Relaxed crystal structures

MnO(OH)2 (Cm), relaxed in r2SCAN+U:
{"group": "Cm", "cell": {"a": 4.907, "b": 8.719, "c": 5.154, "beta": 116.13}, "sites": [["Mn", "4b", 0, 0.3303, 0], ["O", "2a", 0.4651, 0, 0.2284], ["O", "4b", 0.9386, 0.1751, 0.2298], ["O", "2a", 0.5292, 0, 0.7765], ["O", "4b", 0.0894, 0.1879, 0.7849], ["H", "2a", 0.2739, 0, 0.2435], ["H", "4b", 1.0003, 0.1937, 0.4409], ["H", "2a", 0.7083, 0, 0.7405]]}

MnO(OH)2 (P1), relaxed in r2SCAN+U:
{"group": "P1", "cell": {"a": 5.058, "b": 5.014, "c": 4.981, "alpha": 75.68, "beta": 83.91, "gamma": 121.29}, "sites": [["Mn", "1a", 0.339, 0.678, 0], ["Mn", "1a", 0.6575, 0.3125, 0.001], ["O", "1a", 0.3024, 0.9003, 0.2207], ["O", "1a", 0.7015, 0.0911, 0.776], ["O", "1a", 0.9243, 0.2688, 0.2201], ["O", "1a", 0.0708, 0.7319, 0.7761], ["O", "1a", 0.5683, 0.5473, 0.2085], ["O", "1a", 0.4118, 0.4286, 0.7764], ["H", "1a", 0.8418, 0.2091, 0.4329], ["H", "1a", 0.1506, 0.7801, 0.5664], ["H", "1a", 0.534, 0.5157, 0.4156], ["H", "1a", 0.2038, 0.2191, 0.8138]]}

MnO(OH)2 (P-1), relaxed in r2SCAN+U:
{"group": "P-1", "cell": {"a": 5.03, "b": 4.976, "c": 5.167, "alpha": 73.47, "beta": 82.15, "gamma": 121.08}, "sites": [["Mn", "2i", 0.3414, 0.6807, 0.0005], ["O", "2i", 0.2774, 0.8886, 0.2176], ["O", "2i", 0.9081, 0.2449, 0.224], ["O", "2i", 0.4532, 0.4763, 0.7747], ["H", "2i", 0.8314, 0.2038, 0.4286], ["H", "2i", 0.2687, 0.29, 0.7498]]}

MnO(OH)2 (Ama2), relaxed in r2SCAN+U:
{"group": "Ama2", "cell": {"a": 5.068, "b": 4.828, "c": 8.28}, "sites": [["Mn", "4a", 0, 0, 0.01], ["O", "4b", 0.25, 0.1375, 0.1478], ["O", "4b", 0.25, 0.1423, 0.848], ["O", "4b", 0.25, 0.6949, 0.005], ["H", "4b", 0.25, 0.345, 0.8484], ["H", "4b", 0.25, 0.6047, 0.1118]]}

MnO(OH)2 (Cc), relaxed in r2SCAN+U:
{"group": "Cc", "cell": {"a": 8.507, "b": 4.703, "c": 5.239, "beta": 123.84}, "sites": [["Mn", "4a", 0.75, 0.2661, 0.25], ["O", "4a", -0.0032, 0.9063, -0.008], ["O", "4a", 0.1665, 0.4394, -0.0255], ["O", "4a", 0.8331, 0.436, 0.0229], ["H", "4a", 0.9825, 0.1068, 0.0248], ["H", "4a", 1.0329, 0.5139, 0.2983]]}

MnO(OH)2 (C2/m), relaxed in r2SCAN+U:
{"group": "C2/m", "cell": {"a": 5.143, "b": 8.732, "c": 4.721, "beta": 107.41}, "sites": [["Mn", "4g", 0, 0.3437, 0], ["O", "4i", 0.6799, 0, 0.234], ["O", "8j", 0.2559, 0.19, 0.2246], ["H", "8j", 0.2262, 0.1206, 0.3722]]}

Mn3O4(OH)4 (R3m), relaxed in r2SCAN+U:
{"group": "R3m", "cell": {"a": 5.79, "c": 13.742}, "sites": [["Mn", "9b", 0.1602, 0.8398, 0], ["O", "3a", 0, 0, 0.075], ["O", "9b", 0.8487, 0.1513, 0.9314], ["O", "3a", 0, 0, 0.2609], ["O", "9b", 0.4897, 0.5103, 0.0728], ["H", "3a", 0, 0, 0.1874], ["H", "9b", 0.4892, 0.5108, 0.1451]]}

MnO(OH) (Cmc21), relaxed in r2SCAN+U:
{"group": "Cmc2_1", "cell": {"a": 2.904, "b": 11.695, "c": 4.393}, "sites": [["Mn", "4a", 0, 0.1805, 0.25], ["O", "4a", 0, 0.7886, 0.2521], ["O", "4a", 0, 0.5672, 0.2556], ["H", "4a", 0, 0.5166, 0.0744]]}
